Relaxed structures from a DFT study of atomic Cl adsorbed on Al-terminated θ-CuAl2(001) precovered with 9.6 Cl per nm²

They can include metastable forms and reference structures, such as a clean host or a free molecule. Learned potentials proposed many of the starting structures, and made any amorphous part.

A slab (Al64Cl15Cu24), relaxed in rev-vdW-DF2 with the first 48 atoms held:
103
Lattice="12.0884 0 0 0 12.0884 0 0 0 22.5" pbc="T T F"
Al 3.979 0.957 6
Al 10.023 0.957 6
Al 0.957 2.065 6
Al 7.001 2.065 6
Al 5.088 3.979 6
Al 11.132 3.979 6
Al 2.065 5.088 6
Al 8.11 5.088 6
Al 3.979 7.001 6
Al 10.023 7.001 6
Al 0.957 8.11 6
Al 7.001 8.11 6
Al 5.088 10.023 6
Al 11.132 10.023 6
Al 2.065 11.132 6
Al 8.11 11.132 6
Cu 0 0 7.218
Cu 6.044 0 7.218
Cu 3.022 3.022 7.218
Cu 9.066 3.022 7.218
Cu 0 6.044 7.218
Cu 6.044 6.044 7.218
Cu 3.022 9.066 7.218
Cu 9.066 9.066 7.218
Al 2.065 0.957 8.435
Al 8.11 0.957 8.435
Al 5.088 2.065 8.435
Al 11.132 2.065 8.435
Al 0.957 3.979 8.435
Al 7.001 3.979 8.435
Al 3.979 5.088 8.435
Al 10.023 5.088 8.435
Al 2.065 7.001 8.435
Al 8.11 7.001 8.435
Al 5.088 8.11 8.435
Al 11.132 8.11 8.435
Al 0.957 10.023 8.435
Al 7.001 10.023 8.435
Al 3.979 11.132 8.435
Al 10.023 11.132 8.435
Cu 0 0 9.653
Cu 6.044 0 9.653
Cu 3.022 3.022 9.653
Cu 9.066 3.022 9.653
Cu 0 6.044 9.653
Cu 6.044 6.044 9.653
Cu 3.022 9.066 9.653
Cu 9.066 9.066 9.653
Al 5.119 3.845 10.685
Al 11.224 3.902 10.715
Al 5.248 9.896 10.708
Al 3.96 0.932 10.801
Al 0.997 2.039 10.787
Al 3.95 6.991 10.774
Al 11.168 10.034 10.768
Al 2.11 11.142 10.808
Al 8.105 11.136 10.823
Al 10.005 0.908 10.903
Al 7.065 1.917 10.922
Al 2.103 5.099 10.87
Al 8.085 5.091 10.876
Al 10.01 7.022 10.851
Al 1.088 8.108 10.862
Al 7.145 7.941 11.075
Cu 5.903 11.934 12.013
Cu 0.085 0.043 12.126
Cu 3.004 2.963 12.116
Cu 9.06 2.976 12.148
Cu 5.853 5.829 12.069
Cu 3.282 9.2 12.061
Cu 0.129 6.123 12.165
Cu 9.066 9.159 12.402
Al 10.058 5.129 12.838
Al 11.411 8.322 12.929
Al 6.866 3.768 13.05
Al 11.201 2.182 13.129
Al 5.04 1.829 13.185
Al 0.958 4.033 13.191
Al 1.265 10.129 13.224
Al 4.709 7.605 13.348
Al 7.386 10.701 13.441
Al 1.688 1.378 13.476
Al 4.313 4.473 13.472
Al 10.662 10.828 13.521
Al 4.293 10.928 13.626
Al 8.653 2.167 14.398
Al 8.419 7.955 14.432
Al 0.949 6.73 14.478
Cl 9.534 5.919 14.88
Cl 6.419 6.914 14.954
Cl 3.126 7.253 15.025
Cl 8.047 0.126 15.116
Cl 5.788 9.913 15.05
Cl 2.471 10.556 15.13
Cl 4.673 0.832 15.153
Cl 0.943 4.713 15.444
Cl 10.55 2.317 15.494
Cl 1.579 1.553 15.609
Cl 7.357 3.485 15.568
Cl 4.212 4.254 15.605
Cl 11.13 11.107 15.589
Cl 0.019 7.895 16.018
Cl 8.718 8.866 16.339

A slab (Al64Cl15Cu24), relaxed in rev-vdW-DF2 with the first 48 atoms held:
103
Lattice="12.0884 0 0 0 12.0884 0 0 0 22.5" pbc="T T F"
Al 3.979 0.957 6
Al 10.023 0.957 6
Al 0.957 2.065 6
Al 7.001 2.065 6
Al 5.088 3.979 6
Al 11.132 3.979 6
Al 2.065 5.088 6
Al 8.11 5.088 6
Al 3.979 7.001 6
Al 10.023 7.001 6
Al 0.957 8.11 6
Al 7.001 8.11 6
Al 5.088 10.023 6
Al 11.132 10.023 6
Al 2.065 11.132 6
Al 8.11 11.132 6
Cu 0 0 7.218
Cu 6.044 0 7.218
Cu 3.022 3.022 7.218
Cu 9.066 3.022 7.218
Cu 0 6.044 7.218
Cu 6.044 6.044 7.218
Cu 3.022 9.066 7.218
Cu 9.066 9.066 7.218
Al 2.065 0.957 8.435
Al 8.11 0.957 8.435
Al 5.088 2.065 8.435
Al 11.132 2.065 8.435
Al 0.957 3.979 8.435
Al 7.001 3.979 8.435
Al 3.979 5.088 8.435
Al 10.023 5.088 8.435
Al 2.065 7.001 8.435
Al 8.11 7.001 8.435
Al 5.088 8.11 8.435
Al 11.132 8.11 8.435
Al 0.957 10.023 8.435
Al 7.001 10.023 8.435
Al 3.979 11.132 8.435
Al 10.023 11.132 8.435
Cu 0 0 9.653
Cu 6.044 0 9.653
Cu 3.022 3.022 9.653
Cu 9.066 3.022 9.653
Cu 0 6.044 9.653
Cu 6.044 6.044 9.653
Cu 3.022 9.066 9.653
Cu 9.066 9.066 9.653
Al 5.119 3.844 10.685
Al 11.224 3.902 10.713
Al 5.25 9.894 10.708
Al 3.96 0.933 10.8
Al 0.997 2.039 10.787
Al 3.951 6.993 10.774
Al 11.168 10.035 10.767
Al 2.11 11.143 10.807
Al 8.106 11.136 10.823
Al 10.006 0.908 10.903
Al 7.066 1.917 10.922
Al 2.105 5.101 10.87
Al 8.085 5.092 10.876
Al 10.011 7.022 10.851
Al 1.087 8.11 10.86
Al 7.147 7.94 11.075
Cu 5.902 11.934 12.012
Cu 0.085 0.045 12.127
Cu 3.003 2.963 12.116
Cu 9.061 2.977 12.147
Cu 5.851 5.829 12.068
Cu 3.281 9.203 12.06
Cu 0.129 6.125 12.164
Cu 9.067 9.161 12.399
Al 10.061 5.128 12.838
Al 11.412 8.323 12.929
Al 6.866 3.768 13.047
Al 11.199 2.183 13.129
Al 5.039 1.83 13.185
Al 0.956 4.036 13.19
Al 1.265 10.131 13.224
Al 4.71 7.611 13.347
Al 7.385 10.702 13.439
Al 1.685 1.382 13.478
Al 4.313 4.472 13.471
Al 10.661 10.828 13.521
Al 4.294 10.926 13.625
Al 8.654 2.168 14.395
Al 8.424 7.958 14.43
Al 0.952 6.735 14.476
Cl 9.538 5.92 14.881
Cl 6.425 6.917 14.946
Cl 3.13 7.257 15.025
Cl 8.047 0.126 15.115
Cl 5.789 9.916 15.053
Cl 2.47 10.562 15.13
Cl 4.674 0.837 15.152
Cl 0.944 4.718 15.442
Cl 10.549 2.32 15.494
Cl 1.579 1.558 15.612
Cl 7.359 3.488 15.564
Cl 4.213 4.258 15.605
Cl 11.13 11.109 15.588
Cl 0.022 7.899 16.016
Cl 8.722 8.866 16.338

A slab (Al64Cl15Cu24), relaxed in rev-vdW-DF2 with the first 48 atoms held:
103
Lattice="12.0884 0 0 0 12.0884 0 0 0 22.5" pbc="T T F"
Al 3.979 0.957 6
Al 10.023 0.957 6
Al 0.957 2.065 6
Al 7.001 2.065 6
Al 5.088 3.979 6
Al 11.132 3.979 6
Al 2.065 5.088 6
Al 8.11 5.088 6
Al 3.979 7.001 6
Al 10.023 7.001 6
Al 0.957 8.11 6
Al 7.001 8.11 6
Al 5.088 10.023 6
Al 11.132 10.023 6
Al 2.065 11.132 6
Al 8.11 11.132 6
Cu 0 0 7.218
Cu 6.044 0 7.218
Cu 3.022 3.022 7.218
Cu 9.066 3.022 7.218
Cu 0 6.044 7.218
Cu 6.044 6.044 7.218
Cu 3.022 9.066 7.218
Cu 9.066 9.066 7.218
Al 2.065 0.957 8.435
Al 8.11 0.957 8.435
Al 5.088 2.065 8.435
Al 11.132 2.065 8.435
Al 0.957 3.979 8.435
Al 7.001 3.979 8.435
Al 3.979 5.088 8.435
Al 10.023 5.088 8.435
Al 2.065 7.001 8.435
Al 8.11 7.001 8.435
Al 5.088 8.11 8.435
Al 11.132 8.11 8.435
Al 0.957 10.023 8.435
Al 7.001 10.023 8.435
Al 3.979 11.132 8.435
Al 10.023 11.132 8.435
Cu 0 0 9.653
Cu 6.044 0 9.653
Cu 3.022 3.022 9.653
Cu 9.066 3.022 9.653
Cu 0 6.044 9.653
Cu 6.044 6.044 9.653
Cu 3.022 9.066 9.653
Cu 9.066 9.066 9.653
Al 5.119 3.844 10.686
Al 11.225 3.902 10.716
Al 5.248 9.894 10.71
Al 3.959 0.932 10.8
Al 0.997 2.038 10.788
Al 3.95 6.993 10.775
Al 11.169 10.034 10.767
Al 2.11 11.142 10.809
Al 8.106 11.136 10.824
Al 10.006 0.908 10.905
Al 7.065 1.917 10.922
Al 2.104 5.099 10.871
Al 8.085 5.093 10.875
Al 10.012 7.023 10.851
Al 1.087 8.108 10.861
Al 7.147 7.94 11.078
Cu 5.902 11.933 12.012
Cu 0.086 0.043 12.126
Cu 3.004 2.962 12.116
Cu 9.061 2.977 12.148
Cu 5.851 5.83 12.069
Cu 3.281 9.201 12.061
Cu 0.129 6.122 12.166
Cu 9.07 9.158 12.401
Al 10.058 5.129 12.837
Al 11.415 8.322 12.93
Al 6.867 3.769 13.048
Al 11.201 2.182 13.129
Al 5.042 1.831 13.183
Al 0.959 4.033 13.192
Al 1.268 10.131 13.227
Al 4.713 7.612 13.348
Al 7.387 10.7 13.438
Al 1.687 1.379 13.477
Al 4.314 4.473 13.472
Al 10.663 10.827 13.522
Al 4.295 10.926 13.628
Al 8.654 2.168 14.396
Al 8.422 7.959 14.432
Al 0.953 6.731 14.477
Cl 9.535 5.922 14.88
Cl 6.423 6.916 14.951
Cl 3.131 7.252 15.027
Cl 8.047 0.126 15.114
Cl 4.674 0.833 15.15
Cl 5.79 9.914 15.054
Cl 2.473 10.557 15.134
Cl 0.945 4.714 15.445
Cl 10.551 2.318 15.494
Cl 1.58 1.553 15.611
Cl 7.361 3.484 15.57
Cl 4.216 4.253 15.605
Cl 11.129 11.11 15.589
Cl 0.021 7.897 16.015
Cl 8.722 8.869 16.339

A slab (Al64Cl15Cu24), relaxed in rev-vdW-DF2 with the first 48 atoms held:
103
Lattice="12.0884 0 0 0 12.0884 0 0 0 22.5" pbc="T T F"
Al 3.979 0.957 6
Al 10.023 0.957 6
Al 0.957 2.065 6
Al 7.001 2.065 6
Al 5.088 3.979 6
Al 11.132 3.979 6
Al 2.065 5.088 6
Al 8.11 5.088 6
Al 3.979 7.001 6
Al 10.023 7.001 6
Al 0.957 8.11 6
Al 7.001 8.11 6
Al 5.088 10.023 6
Al 11.132 10.023 6
Al 2.065 11.132 6
Al 8.11 11.132 6
Cu 0 0 7.218
Cu 6.044 0 7.218
Cu 3.022 3.022 7.218
Cu 9.066 3.022 7.218
Cu 0 6.044 7.218
Cu 6.044 6.044 7.218
Cu 3.022 9.066 7.218
Cu 9.066 9.066 7.218
Al 2.065 0.957 8.435
Al 8.11 0.957 8.435
Al 5.088 2.065 8.435
Al 11.132 2.065 8.435
Al 0.957 3.979 8.435
Al 7.001 3.979 8.435
Al 3.979 5.088 8.435
Al 10.023 5.088 8.435
Al 2.065 7.001 8.435
Al 8.11 7.001 8.435
Al 5.088 8.11 8.435
Al 11.132 8.11 8.435
Al 0.957 10.023 8.435
Al 7.001 10.023 8.435
Al 3.979 11.132 8.435
Al 10.023 11.132 8.435
Cu 0 0 9.653
Cu 6.044 0 9.653
Cu 3.022 3.022 9.653
Cu 9.066 3.022 9.653
Cu 0 6.044 9.653
Cu 6.044 6.044 9.653
Cu 3.022 9.066 9.653
Cu 9.066 9.066 9.653
Al 5.118 3.844 10.687
Al 11.225 3.902 10.716
Al 5.245 9.898 10.713
Al 3.961 0.932 10.802
Al 0.997 2.039 10.788
Al 3.95 6.992 10.774
Al 11.167 10.035 10.767
Al 2.11 11.142 10.808
Al 8.105 11.136 10.824
Al 10.006 0.908 10.904
Al 7.066 1.918 10.922
Al 2.103 5.099 10.871
Al 8.084 5.092 10.876
Al 10.01 7.023 10.85
Al 1.085 8.11 10.858
Al 7.142 7.944 11.073
Cu 5.906 11.936 12.013
Cu 0.085 0.043 12.126
Cu 3.004 2.962 12.116
Cu 9.06 2.976 12.149
Cu 5.851 5.829 12.069
Cu 3.279 9.198 12.061
Cu 0.13 6.124 12.165
Cu 9.067 9.157 12.398
Al 10.058 5.13 12.837
Al 11.412 8.322 12.928
Al 6.867 3.77 13.049
Al 11.201 2.182 13.129
Al 5.041 1.829 13.187
Al 0.958 4.034 13.192
Al 1.264 10.13 13.224
Al 4.712 7.609 13.347
Al 7.388 10.7 13.441
Al 1.687 1.379 13.476
Al 4.314 4.471 13.472
Al 10.659 10.827 13.518
Al 4.294 10.925 13.622
Al 8.653 2.168 14.399
Al 8.422 7.956 14.43
Al 0.947 6.732 14.481
Cl 9.538 5.921 14.881
Cl 6.423 6.915 14.951
Cl 3.129 7.252 15.022
Cl 8.047 0.126 15.118
Cl 5.788 9.913 15.05
Cl 2.471 10.559 15.128
Cl 4.675 0.832 15.154
Cl 0.942 4.713 15.445
Cl 10.55 2.317 15.494
Cl 1.579 1.554 15.609
Cl 7.361 3.488 15.569
Cl 4.214 4.254 15.605
Cl 11.131 11.105 15.585
Cl 0.026 7.895 16.026
Cl 8.721 8.868 16.335

A slab (Al64Cl15Cu24), relaxed in rev-vdW-DF2 with the first 48 atoms held:
103
Lattice="12.0884 0 0 0 12.0884 0 0 0 22.5" pbc="T T F"
Al 3.979 0.957 6
Al 10.023 0.957 6
Al 0.957 2.065 6
Al 7.001 2.065 6
Al 5.088 3.979 6
Al 11.132 3.979 6
Al 2.065 5.088 6
Al 8.11 5.088 6
Al 3.979 7.001 6
Al 10.023 7.001 6
Al 0.957 8.11 6
Al 7.001 8.11 6
Al 5.088 10.023 6
Al 11.132 10.023 6
Al 2.065 11.132 6
Al 8.11 11.132 6
Cu 0 0 7.218
Cu 6.044 0 7.218
Cu 3.022 3.022 7.218
Cu 9.066 3.022 7.218
Cu 0 6.044 7.218
Cu 6.044 6.044 7.218
Cu 3.022 9.066 7.218
Cu 9.066 9.066 7.218
Al 2.065 0.957 8.435
Al 8.11 0.957 8.435
Al 5.088 2.065 8.435
Al 11.132 2.065 8.435
Al 0.957 3.979 8.435
Al 7.001 3.979 8.435
Al 3.979 5.088 8.435
Al 10.023 5.088 8.435
Al 2.065 7.001 8.435
Al 8.11 7.001 8.435
Al 5.088 8.11 8.435
Al 11.132 8.11 8.435
Al 0.957 10.023 8.435
Al 7.001 10.023 8.435
Al 3.979 11.132 8.435
Al 10.023 11.132 8.435
Cu 0 0 9.653
Cu 6.044 0 9.653
Cu 3.022 3.022 9.653
Cu 9.066 3.022 9.653
Cu 0 6.044 9.653
Cu 6.044 6.044 9.653
Cu 3.022 9.066 9.653
Cu 9.066 9.066 9.653
Al 5.108 3.9 10.721
Al 11.225 3.895 10.657
Al 5.151 9.98 10.726
Al 3.977 0.968 10.845
Al 1.014 2.071 10.78
Al 3.961 6.98 10.773
Al 6.982 8.05 10.84
Al 1.009 8.169 10.827
Al 8.102 11.149 10.828
Al 2.135 11.166 10.777
Al 10.023 0.932 10.912
Al 7.038 1.958 10.918
Al 2.083 5.118 10.88
Al 8.114 5.089 10.877
Al 10.008 7.029 10.87
Al 10.966 10.234 10.938
Cu 5.941 12.002 12.041
Cu 0.134 0.116 12.133
Cu 3.01 2.985 12.139
Cu 9.056 2.981 12.139
Cu 5.974 5.915 12.12
Cu 3.189 9.089 12.057
Cu 0.112 6.238 12.17
Cu 8.914 9.062 12.197
Al 10.158 5.07 12.847
Al 11.289 8.492 12.954
Al 11.232 2.256 13.094
Al 6.882 3.784 13.075
Al 0.952 4.128 13.198
Al 1.247 10.298 13.228
Al 5.024 1.815 13.336
Al 7.752 7.223 13.378
Al 4.515 7.494 13.443
Al 4.409 10.706 13.423
Al 7.465 10.652 13.437
Al 1.689 1.442 13.54
Al 4.339 4.515 13.455
Al 8.722 2.166 14.389
Al 0.776 6.872 14.51
Cl 9.332 6.053 14.724
Cl 8.445 0.02 14.968
Cl 2.717 10.892 14.971
Cl 6.236 7.169 15.124
Cl 5.898 10.154 15.082
Cl 2.89 7.497 15.155
Cl 4.982 1.187 15.401
Cl 0.876 4.83 15.448
Al 10.826 9.256 15.434
Cl 10.618 2.338 15.496
Cl 7.433 3.491 15.568
Cl 4.193 4.518 15.593
Cl 1.709 1.751 15.661
Cl 11.682 11.136 15.942
Cl 8.887 9.029 16.317
Cl 12.056 7.697 16.551

A slab (Al64Cl14Cu24), relaxed in rev-vdW-DF2 with the first 48 atoms held:
102
Lattice="12.0884 0 0 0 12.0884 0 0 0 22.5" pbc="T T F"
Al 3.979 0.957 6
Al 10.023 0.957 6
Al 0.957 2.065 6
Al 7.001 2.065 6
Al 5.088 3.979 6
Al 11.132 3.979 6
Al 2.065 5.088 6
Al 8.11 5.088 6
Al 3.979 7.001 6
Al 10.023 7.001 6
Al 0.957 8.11 6
Al 7.001 8.11 6
Al 5.088 10.023 6
Al 11.132 10.023 6
Al 2.065 11.132 6
Al 8.11 11.132 6
Cu 0 0 7.218
Cu 6.044 0 7.218
Cu 3.022 3.022 7.218
Cu 9.066 3.022 7.218
Cu 0 6.044 7.218
Cu 6.044 6.044 7.218
Cu 3.022 9.066 7.218
Cu 9.066 9.066 7.218
Al 2.065 0.957 8.435
Al 8.11 0.957 8.435
Al 5.088 2.065 8.435
Al 11.132 2.065 8.435
Al 0.957 3.979 8.435
Al 7.001 3.979 8.435
Al 3.979 5.088 8.435
Al 10.023 5.088 8.435
Al 2.065 7.001 8.435
Al 8.11 7.001 8.435
Al 5.088 8.11 8.435
Al 11.132 8.11 8.435
Al 0.957 10.023 8.435
Al 7.001 10.023 8.435
Al 3.979 11.132 8.435
Al 10.023 11.132 8.435
Cu 0 0 9.653
Cu 6.044 0 9.653
Cu 3.022 3.022 9.653
Cu 9.066 3.022 9.653
Cu 0 6.044 9.653
Cu 6.044 6.044 9.653
Cu 3.022 9.066 9.653
Cu 9.066 9.066 9.653
Al 11.244 3.869 10.639
Al 5.186 9.938 10.737
Al 3.957 0.94 10.816
Al 1.003 2.017 10.811
Al 5.097 3.938 10.763
Al 3.954 7 10.769
Al 1.051 8.124 10.828
Al 11.137 10.033 10.775
Al 8.108 11.138 10.791
Al 2.08 11.164 10.821
Al 9.997 0.901 10.887
Al 7.007 1.982 10.89
Al 2.12 5.096 10.871
Al 8.112 5.078 10.912
Al 10.015 6.976 10.873
Al 7.072 8.022 10.963
Cu 3.164 9.213 12.02
Cu 5.929 11.968 12.008
Cu 9.025 2.912 12.139
Cu 3.006 2.983 12.137
Cu 0.009 0.007 12.158
Cu 5.988 5.99 12.236
Cu 0.185 6.109 12.152
Cu 9.044 9.038 12.334
Al 10.222 4.941 12.839
Al 11.392 8.251 12.926
Al 11.171 2.148 13.141
Al 6.9 3.805 13.117
Al 5.042 1.862 13.19
Al 0.945 4 13.188
Al 1.203 10.109 13.239
Al 4.6 7.75 13.307
Al 7.357 10.543 13.336
Al 1.693 1.325 13.452
Al 4.346 4.514 13.498
Al 10.58 10.699 13.526
Al 4.173 10.985 13.52
Al 7.804 7.125 13.608
Al 8.581 2.001 14.348
Al 0.954 6.708 14.505
Cl 9.601 5.875 14.738
Cl 5.627 9.637 14.813
Cl 3.162 7.213 15.043
Cl 4.619 0.721 15.116
Cl 2.38 10.495 15.149
Cl 7.86 12.078 15.093
Cl 0.975 4.668 15.439
Cl 10.495 2.068 15.453
Cl 1.534 1.502 15.588
Cl 7.418 3.421 15.562
Cl 4.266 4.224 15.625
Cl 6.888 7.029 15.601
Cl 10.792 10.807 15.655
Cl 0.028 7.8 16.096
